Relaxed structures from a DFT study of HBr adsorbed on α-quartz SiO2(0001) with 9.7 geminal silanols per nm²

They can include metastable forms and reference structures, such as a clean host or a free molecule. Learned potentials proposed many of the starting structures, and made any amorphous part.

A slab (BrH29O84Si35), relaxed in r2SCAN+rVV10 with the first 56 atoms held:
149
Lattice="12.8783 0 0 -6.4392 11.153 0 0 0 26" pbc="T T F"
O 4.898 0.035 5
H 0.004 0.703 5.009
O 0.299 1.628 5
H 8.283 2.296 5.009
O 8.578 3.221 5
H 3.683 3.89 5.009
O 3.978 4.815 5
H -0.916 5.483 5.009
O -0.621 6.408 5
H 7.363 7.076 5.009
O 7.658 8.001 5
H 2.764 8.669 5.009
O 3.058 9.595 5
H -1.836 10.263 5.009
H 6.634 0.006 5.192
H 2.035 1.599 5.192
H 10.314 3.192 5.192
H 5.714 4.786 5.192
H 1.115 6.379 5.192
H -3.485 7.972 5.192
H 4.794 9.565 5.192
O 7.541 0.274 5.441
O 2.942 1.867 5.441
O -1.658 3.46 5.441
O 6.621 5.053 5.441
O 2.022 6.647 5.441
O -2.578 8.24 5.441
O 5.701 9.833 5.441
Si 4.106 0.968 6.098
Si -0.493 2.562 6.098
Si 7.786 4.155 6.098
Si 3.187 5.748 6.098
Si -1.413 7.341 6.098
Si 6.866 8.935 6.098
Si 2.267 10.528 6.098
O 9.677 0.513 6.697
O 5.077 2.107 6.697
O 0.478 3.7 6.697
O 8.757 5.293 6.697
O 4.157 6.887 6.697
O -0.442 8.48 6.697
O -5.042 10.073 6.697
O -0.869 1.538 7.291
O 7.41 3.131 7.291
O 2.81 4.724 7.291
O -1.789 6.317 7.291
O 6.49 7.911 7.291
O 1.891 9.504 7.291
O -2.709 11.097 7.291
Si 10.744 0.739 7.89
Si 6.144 2.333 7.89
Si 1.545 3.926 7.89
Si -3.054 5.519 7.89
Si 5.224 7.113 7.89
Si 0.625 8.706 7.89
Si -3.974 10.299 7.89
O 6.617 0.912 8.481
O 2.017 2.506 8.486
O 10.3 4.101 8.486
O 5.697 5.692 8.482
O 1.096 7.286 8.486
O -3.502 8.88 8.486
O 4.778 10.473 8.486
O 10.068 1.576 9.096
O 5.464 3.166 9.095
O 0.867 4.76 9.096
O 9.144 6.356 9.094
O 4.547 7.947 9.096
O -0.057 9.539 9.093
O -4.651 11.136 9.096
Si 1.75 1.477 9.702
Si 10.031 3.07 9.701
Si 5.423 4.661 9.695
Si 0.825 6.255 9.7
Si -3.772 7.849 9.701
Si 4.507 9.441 9.7
Si -0.099 11.034 9.693
O 4.888 0.091 10.367
O 0.301 1.689 10.384
O 8.578 3.281 10.375
O 3.968 4.87 10.364
O -0.627 6.46 10.377
O 7.657 8.063 10.38
O 3.052 9.648 10.37
O 7.48 0.116 10.814
O 2.894 1.717 10.82
O -1.705 3.307 10.821
O 6.561 4.894 10.817
O 1.967 6.492 10.82
O -2.627 8.085 10.819
O 5.647 9.679 10.821
Si 4.191 1.031 11.483
Si -0.412 2.623 11.496
Si 7.865 4.223 11.48
Si 3.267 5.809 11.479
Si -1.332 7.4 11.488
Si 6.946 9.001 11.491
Si 2.34 10.588 11.476
O 9.841 0.54 11.976
O 5.27 2.118 11.987
O 0.652 3.712 12.022
O 8.924 5.331 11.978
O 4.339 6.904 11.979
O -0.261 8.493 11.994
O -4.87 10.1 12.003
O 3.745 0.199 12.793
O -0.877 1.782 12.796
O 7.426 3.392 12.796
O 2.828 4.978 12.791
O -1.786 6.571 12.8
O 6.494 8.166 12.799
O 1.898 9.764 12.794
Si 10.764 0.861 13.268
Si 6.179 2.481 13.28
Si 1.584 4.077 13.3
Si -3.045 5.676 13.277
Si 5.245 7.257 13.278
Si 0.651 8.857 13.285
Si -3.945 10.452 13.289
O 6.929 1.234 13.991
O 2.331 2.83 14.007
O -2.331 4.409 13.983
O 5.986 6.006 13.988
O 1.396 7.615 14.003
O -3.204 9.198 13.991
O 5.055 10.759 13.971
H 6.517 0.366 14.18
H 1.915 1.97 14.22
H 10.116 3.553 14.153
H 5.577 5.139 14.181
H 0.995 6.741 14.19
H -3.616 8.331 14.183
H 4.645 9.891 14.164
O 1.599 0.208 14.309
H 8.871 1.538 14.284
O 9.829 1.73 14.309
H 4.298 3.174 14.285
O 5.252 3.371 14.291
O 0.693 5.006 14.309
H 7.962 6.383 14.284
O 8.916 6.579 14.286
H 3.36 7.951 14.279
O 4.314 8.148 14.286
H -1.225 9.568 14.286
O -0.271 9.764 14.288
H 0.646 0.021 14.352
H -0.237 4.751 14.42
H 11.081 2.028 15.944
Br -0.513 2.337 16.493

A slab (BrH29O84Si35), relaxed in r2SCAN+rVV10 with the first 56 atoms held:
149
Lattice="12.8783 0 0 -6.4392 11.153 0 0 0 26" pbc="T T F"
O 4.898 0.035 5
H 0.004 0.703 5.009
O 0.299 1.628 5
H 8.283 2.296 5.009
O 8.578 3.221 5
H 3.683 3.89 5.009
O 3.978 4.815 5
H -0.916 5.483 5.009
O -0.621 6.408 5
H 7.363 7.076 5.009
O 7.658 8.001 5
H 2.764 8.669 5.009
O 3.058 9.595 5
H -1.836 10.263 5.009
H 6.634 0.006 5.192
H 2.035 1.599 5.192
H 10.314 3.192 5.192
H 5.714 4.786 5.192
H 1.115 6.379 5.192
H -3.485 7.972 5.192
H 4.794 9.565 5.192
O 7.541 0.274 5.441
O 2.942 1.867 5.441
O -1.658 3.46 5.441
O 6.621 5.053 5.441
O 2.022 6.647 5.441
O -2.578 8.24 5.441
O 5.701 9.833 5.441
Si 4.106 0.968 6.098
Si -0.493 2.562 6.098
Si 7.786 4.155 6.098
Si 3.187 5.748 6.098
Si -1.413 7.341 6.098
Si 6.866 8.935 6.098
Si 2.267 10.528 6.098
O 9.677 0.513 6.697
O 5.077 2.107 6.697
O 0.478 3.7 6.697
O 8.757 5.293 6.697
O 4.157 6.887 6.697
O -0.442 8.48 6.697
O -5.042 10.073 6.697
O -0.869 1.538 7.291
O 7.41 3.131 7.291
O 2.81 4.724 7.291
O -1.789 6.317 7.291
O 6.49 7.911 7.291
O 1.891 9.504 7.291
O -2.709 11.097 7.291
Si 10.744 0.739 7.89
Si 6.144 2.333 7.89
Si 1.545 3.926 7.89
Si -3.054 5.519 7.89
Si 5.224 7.113 7.89
Si 0.625 8.706 7.89
Si -3.974 10.299 7.89
O 6.618 0.914 8.486
O 2.021 2.508 8.487
O 10.298 4.098 8.483
O 5.696 5.693 8.486
O 1.098 7.287 8.487
O -3.501 8.879 8.486
O 4.778 10.471 8.481
O 10.063 1.571 9.095
O 5.465 3.167 9.096
O 0.864 4.763 9.094
O 9.147 6.353 9.096
O 4.541 7.945 9.093
O -0.052 9.543 9.096
O -4.65 11.136 9.096
Si 1.752 1.477 9.702
Si 10.022 3.066 9.695
Si 5.424 4.661 9.7
Si 0.828 6.256 9.702
Si -3.772 7.847 9.699
Si 4.5 9.44 9.693
Si -0.09 11.037 9.702
O 4.899 0.096 10.381
O 0.298 1.686 10.373
O 8.567 3.275 10.363
O 3.973 4.867 10.376
O -0.622 6.471 10.38
O 7.65 8.055 10.368
O 3.047 9.65 10.364
O 7.492 0.123 10.821
O 2.893 1.713 10.823
O -1.718 3.299 10.818
O 6.566 4.898 10.819
O 1.972 6.491 10.82
O -2.633 8.085 10.822
O 5.639 9.674 10.815
Si 4.187 1.028 11.496
Si -0.414 2.627 11.48
Si 7.867 4.215 11.478
Si 3.267 5.806 11.489
Si -1.334 7.407 11.492
Si 6.938 8.994 11.475
Si 2.35 10.589 11.483
O 9.869 0.523 11.987
O 5.251 2.116 12.023
O 0.646 3.734 11.978
O 8.94 5.308 11.978
O 4.339 6.898 11.994
O -0.272 8.506 12.004
O -4.878 10.099 11.976
O 3.725 0.182 12.793
O -0.852 1.795 12.796
O 7.428 3.382 12.79
O 2.814 4.975 12.799
O -1.785 6.571 12.799
O 6.499 8.169 12.793
O 1.906 9.756 12.792
Si 10.779 0.884 13.28
Si 6.185 2.48 13.299
Si 1.557 4.078 13.276
Si -3.032 5.658 13.277
Si 5.253 7.26 13.284
Si 0.657 8.854 13.288
Si -3.952 10.414 13.266
O 6.933 1.233 14.006
O 2.273 2.81 13.98
O -2.287 4.407 13.982
O 6.001 6.016 13.997
O 1.4 7.597 13.984
O -3.222 9.157 13.964
O 5.091 10.788 13.99
H 6.516 0.375 14.222
H 1.841 1.955 14.152
H 10.181 3.541 14.179
H 5.599 5.143 14.186
H 0.987 6.732 14.18
H -3.634 8.291 14.163
H 4.679 9.921 14.18
O 1.555 0.129 14.311
H 8.899 1.576 14.286
O 9.853 1.773 14.293
O 5.295 3.409 14.309
H -0.315 4.782 14.284
O 0.639 4.978 14.287
H 7.961 6.347 14.279
O 8.916 6.544 14.29
H 3.378 7.967 14.287
O 4.332 8.162 14.291
O -0.236 9.759 14.315
H -5.842 11.092 14.285
H 4.365 3.155 14.42
H -1.188 9.573 14.357
H 2.812 0.423 15.94
Br 4.098 0.731 16.483
